Relaxed point defects in CuGaSe2 (I-42d)

Each is one defect in a periodic cell, named by the atoms that it adds and removes. Nearby atoms may have rearranged, and its site needn't be the most stable one. Unless it was free, the lattice is the bulk crystal's, which may come from another functional.

Ga in place of one Se atom (Cu12Ga13Se23, charge -1), relaxed in r2SCAN+rVV10:
48
Lattice="2.7915 -8.3744 -5.5247 2.7915 8.3744 -5.5247 8.3744 -2.7915 5.5247" pbc="T T T"
Cu 5.677 -2.741 -8.316
Cu 5.334 2.875 -8.13
Se 4.251 -4.102 -6.982
Se 7.064 -1.477 -6.851
Se 4.187 1.313 -6.832
Cu 2.877 -2.783 -5.565
Cu 8.463 -2.826 -5.485
Ga 5.667 -0.103 -5.496
Cu 2.819 2.79 -5.522
Ga 5.434 -5.678 -5.4
Ga 3.794 -7.011 -4.174
Se 7.046 -4.199 -4.165
Se 12.563 -4.241 -4.176
Se 7.033 1.388 -4.153
Se 4.209 4.189 -4.173
Se 4.187 -1.41 -4.097
Se 9.819 -1.4 -4.131
Ga 5.417 -8.157 -2.778
Ga 5.656 -2.838 -2.795
Ga 11.188 -2.839 -2.771
Cu 8.402 -0.014 -2.772
Ga 5.588 2.763 -2.765
Cu 8.37 -5.589 -2.748
Cu 2.832 0.027 -2.735
Se 9.723 -9.748 -1.516
Se 4.218 -4.263 -1.422
Se 9.784 -4.219 -1.375
Se 6.993 -1.376 -1.387
Se 4.197 1.423 -1.369
Se 9.809 1.371 -1.406
Se 7.013 4.196 -1.413
Se 7.041 -6.974 -1.332
Se 1.4 -1.309 -1.336
Cu 10.951 5.562 -0.115
Ga 8.434 -8.37 -0.001
Cu 5.634 -5.59 0.002
Ga 2.842 -2.783 -0.01
Ga 8.406 -2.772 -0.012
Cu 5.558 -0.031 -0.036
Ga 8.349 2.743 -0.022
Se 9.831 -6.913 1.37
Se 6.97 -4.155 1.373
Se 9.814 -1.383 1.383
Se 4.138 -1.334 1.37
Se 6.926 1.374 1.355
Cu 5.506 -2.77 2.669
Ga 8.42 0.077 2.749
Ga 8.396 -5.522 2.777

Ga in place of one Se atom (Cu12Ga13Se23, charge -3), relaxed in r2SCAN+rVV10:
48
Lattice="2.7915 -8.3744 -5.5247 2.7915 8.3744 -5.5247 8.3744 -2.7915 5.5247" pbc="T T T"
Cu 5.701 -2.885 -8.322
Se 4.438 1.431 -7.06
Se 4.159 -4.032 -6.891
Se 7.093 -1.562 -6.898
Ga 5.772 -0.046 -5.598
Cu 2.977 2.735 -5.628
Cu 8.51 -2.91 -5.528
Cu 2.803 -2.638 -5.501
Ga 5.557 5.524 -5.472
Ga 5.008 -5.373 -4.927
Ga 3.902 -7.408 -4.33
Se 7.21 1.352 -4.312
Se 12.602 -4.333 -4.188
Se 9.869 -1.443 -4.188
Se 6.982 -4.076 -4.087
Se 4.202 -1.235 -4.104
Se 4.259 4.055 -4.122
Cu 3.2 -5.475 -3.098
Ga 5.528 -8.319 -2.863
Cu 8.411 -5.5 -2.767
Ga 11.329 -2.791 -2.822
Cu 8.446 -0.043 -2.833
Cu 8.345 5.394 -2.805
Ga 5.643 -2.654 -2.724
Cu 2.84 0.13 -2.624
Ga 5.462 2.246 -2.581
Se 9.729 -9.824 -1.562
Se 7.089 -7.008 -1.451
Se 4.253 -4.14 -1.4
Se 9.809 -4.08 -1.409
Se 1.407 -1.441 -1.448
Se 9.833 1.317 -1.421
Se 6.988 4.041 -1.434
Se 6.975 -1.212 -1.32
Se 3.693 1.524 -0.876
Cu 10.953 5.392 -0.254
Ga 8.462 -8.393 -0.077
Cu 5.719 -5.569 -0.133
Ga 8.417 -2.671 -0.004
Cu 5.365 0.059 0.008
Ga 8.353 2.708 -0.036
Se 9.84 -6.966 1.325
Se 7.04 -4.192 1.305
Se 4.217 -1.522 1.414
Se 9.864 -1.31 1.373
Se 6.912 1.374 1.373
Ga 8.413 -5.631 2.705
Ga 8.414 0.085 2.787

Ga in place of one Se atom (Cu12Ga13Se23, charge -2, atomic moments summing to 0.6 μB), relaxed in r2SCAN+rVV10:
48
Lattice="2.7915 -8.3744 -5.5247 2.7915 8.3744 -5.5247 8.3744 -2.7915 5.5247" pbc="T T T"
Cu 5.664 -2.746 -8.311
Cu 5.42 2.847 -8.181
Se 4.242 -4.114 -6.979
Se 7.058 -1.462 -6.868
Se 4.175 1.357 -6.817
Cu 2.863 -2.8 -5.553
Cu 8.445 -2.815 -5.487
Ga 5.651 -0.093 -5.521
Cu 2.8 2.813 -5.503
Ga 5.403 -5.725 -5.375
Se 7.041 -4.203 -4.171
Se 12.57 -4.224 -4.176
Se 7.042 1.385 -4.174
Se 4.216 4.199 -4.17
Ga 3.765 -6.98 -4.149
Se 4.189 -1.413 -4.105
Se 9.822 -1.401 -4.133
Ga 5.408 -8.168 -2.879
Ga 5.648 -2.851 -2.793
Ga 11.205 -2.818 -2.757
Cu 8.407 -0.012 -2.774
Ga 5.605 2.763 -2.779
Cu 8.358 -5.589 -2.734
Cu 2.833 0.027 -2.736
Se 9.739 -9.774 -1.474
Se 7.021 -7.001 -1.353
Se 4.204 -4.241 -1.406
Se 9.787 -4.217 -1.376
Se 6.993 -1.377 -1.393
Se 1.401 -1.328 -1.362
Se 4.209 1.434 -1.39
Se 9.791 1.384 -1.395
Se 7.011 4.198 -1.403
Cu 11.028 5.547 -0.096
Ga 8.439 -8.354 -0.002
Cu 5.643 -5.592 -0.018
Ga 2.858 -2.763 -0.011
Ga 8.403 -2.771 -0.014
Cu 5.546 -0.028 -0.044
Ga 8.344 2.752 0.005
Se 9.81 -6.91 1.395
Se 6.962 -4.153 1.361
Se 4.179 -1.363 1.383
Se 9.794 -1.377 1.395
Se 6.912 1.368 1.365
Cu 5.539 -2.778 2.704
Ga 8.392 -5.526 2.762
Ga 8.392 0.064 2.776

Ga in place of one Cu atom (Cu11Ga13Se24, charge +2), loosely relaxed in r2SCAN+rVV10:
48
Lattice="2.7915 -8.3744 -5.5247 2.7915 8.3744 -5.5247 8.3744 -2.7915 5.5247" pbc="T T T"
Ga 5.586 0.001 -11.043
Cu 5.607 -2.792 -8.291
Cu 5.542 2.81 -8.294
Ga 8.395 -0.078 -8.227
Se 4.18 -4.136 -6.914
Se 6.956 -1.439 -6.878
Se 4.202 1.43 -6.898
Ga 5.63 -5.533 -5.598
Cu 8.354 -2.825 -5.507
Ga 5.571 0.002 -5.5
Ga 11.107 0.036 -5.468
Cu 2.802 2.789 -5.527
Ga 5.634 5.532 -5.464
Se 7.009 1.4 -4.156
Se 4.183 -6.955 -4.123
Se 6.985 -4.203 -4.123
Se 12.557 -4.197 -4.131
Se 4.142 -1.393 -4.135
Se 9.714 -1.407 -4.146
Se 4.156 4.179 -4.141
Cu 8.38 -5.585 -2.765
Ga 5.574 -2.775 -2.766
Cu 2.797 0.024 -2.756
Cu 8.35 -0.003 -2.767
Ga 5.594 2.778 -2.779
Ga 11.09 2.77 -2.812
Cu 8.371 5.55 -2.762
Ga 11.127 -2.722 -2.71
Se 9.76 -9.771 -1.403
Se 6.978 -6.952 -1.399
Se 4.175 -4.211 -1.404
Se 9.772 -4.217 -1.399
Se 1.413 -1.389 -1.397
Se 6.97 -1.368 -1.386
Se 9.772 1.344 -1.395
Se 4.201 1.369 -1.384
Se 6.963 4.213 -1.381
Ga 8.336 2.744 -0.075
Cu 5.575 -5.582 -0.016
Cu 11.164 -5.563 -0.004
Ga 8.374 -2.787 -0.035
Cu 5.598 0.006 0
Se 6.94 -4.174 1.35
Se 9.788 -6.953 1.37
Se 4.237 -1.389 1.39
Se 9.813 -1.413 1.356
Se 6.961 1.395 1.387
Ga 8.456 0.028 2.698

One Cu vacancy (Cu23Ga24Se48, charge -1), relaxed in r2SCAN+rVV10:
95
Lattice="-8.3744 -8.3744 -5.5247 8.3744 -8.3744 -5.5247 5.5829 -5.5829 11.0494" pbc="T T T"
Se 1.328 -15.442 -9.763
Cu 0.051 -14.014 -8.348
Se -1.395 -15.338 -6.933
Se 1.391 -12.597 -6.932
Ga 0.005 -16.749 -5.552
Ga -5.605 -11.136 -5.569
Cu 2.786 -19.531 -5.531
Cu 2.79 -13.955 -5.536
Ga 0.006 -11.176 -5.541
Ga 5.624 -11.143 -5.487
Cu 2.805 -8.378 -5.527
Se 4.166 -12.564 -4.151
Se 1.422 -9.777 -4.152
Se 7.053 -9.689 -4.241
Se 4.165 -18.144 -4.142
Se 1.419 -15.355 -4.15
Se -1.417 -12.566 -4.149
Se -4.171 -9.778 -4.144
Se -1.419 -6.983 -4.148
Se 4.174 -6.975 -4.144
Cu 2.791 -16.747 -2.758
Ga 0.003 -13.961 -2.764
Ga 5.582 -13.949 -2.761
Cu -2.793 -11.167 -2.767
Cu 2.794 -11.171 -2.762
Cu 8.33 -11.114 -2.82
Ga 0.004 -8.38 -2.767
Ga 5.617 -8.418 -2.815
Ga -5.61 -8.338 -2.807
Cu -2.795 -5.58 -2.767
Cu 2.798 -5.588 -2.761
Se 1.393 -18.12 -1.375
Se 4.188 -15.372 -1.374
Se -4.183 -12.541 -1.377
Se 1.393 -12.539 -1.376
Se 6.992 -12.527 -1.395
Se -1.393 -9.797 -1.38
Se 4.197 -9.793 -1.391
Se 9.773 -9.794 -1.402
Se -4.19 -6.961 -1.391
Se 1.391 -6.956 -1.38
Se -1.402 -4.204 -1.388
Se 4.191 -4.209 -1.381
Se 4.27 -21.001 -1.293
Cu 5.582 -16.757 0.006
Ga 2.783 -13.962 0.013
Ga 8.383 -13.947 -0.002
Cu -0.007 -11.171 0.017
Cu 5.588 -11.167 -0.003
Ga -2.797 -8.375 -0.002
Ga 2.802 -8.379 -0.011
Cu -0.006 -5.572 0
Cu 5.594 -5.594 -0.017
Se 4.209 -18.162 1.377
Se 6.962 -15.35 1.378
Se 1.358 -15.345 1.402
Se -1.382 -12.557 1.403
Se 4.207 -12.556 1.382
Se 9.81 -12.565 1.392
Se 1.379 -9.764 1.381
Se 6.965 -9.766 1.376
Se -1.376 -6.978 1.382
Se 4.215 -6.979 1.377
Se 1.375 -4.173 1.375
Ga 2.796 -16.764 2.749
Ga 2.791 -5.569 2.749
Ga 8.39 -16.745 2.766
Cu -0.058 -14.002 2.819
Cu 5.583 -13.956 2.761
Cu 11.215 -13.913 2.817
Ga -2.837 -11.188 2.804
Ga 2.781 -11.171 2.777
Ga 8.385 -11.163 2.76
Cu -0.001 -8.373 2.767
Cu 5.585 -8.375 2.764
Se 4.184 -15.334 4.138
Se 9.788 -15.336 4.144
Se 1.378 -12.583 4.145
Se 6.983 -12.584 4.143
Se -1.395 -9.751 4.141
Se 4.187 -9.746 4.147
Se 1.405 -6.996 4.139
Se 6.977 -6.997 4.149
Cu 2.779 -13.959 5.52
Ga 5.59 -11.164 5.53
Ga 11.192 -11.2 5.484
Cu 2.792 -8.368 5.536
Cu 8.372 -8.37 5.534
Ga -0.041 -11.191 5.563
Ga 5.579 -5.583 5.551
Se 1.412 -9.773 6.898
Se 7.001 -9.77 6.913
Se 4.166 -6.983 6.926
Ga 5.624 -8.35 8.328
Se 6.893 -6.916 9.758
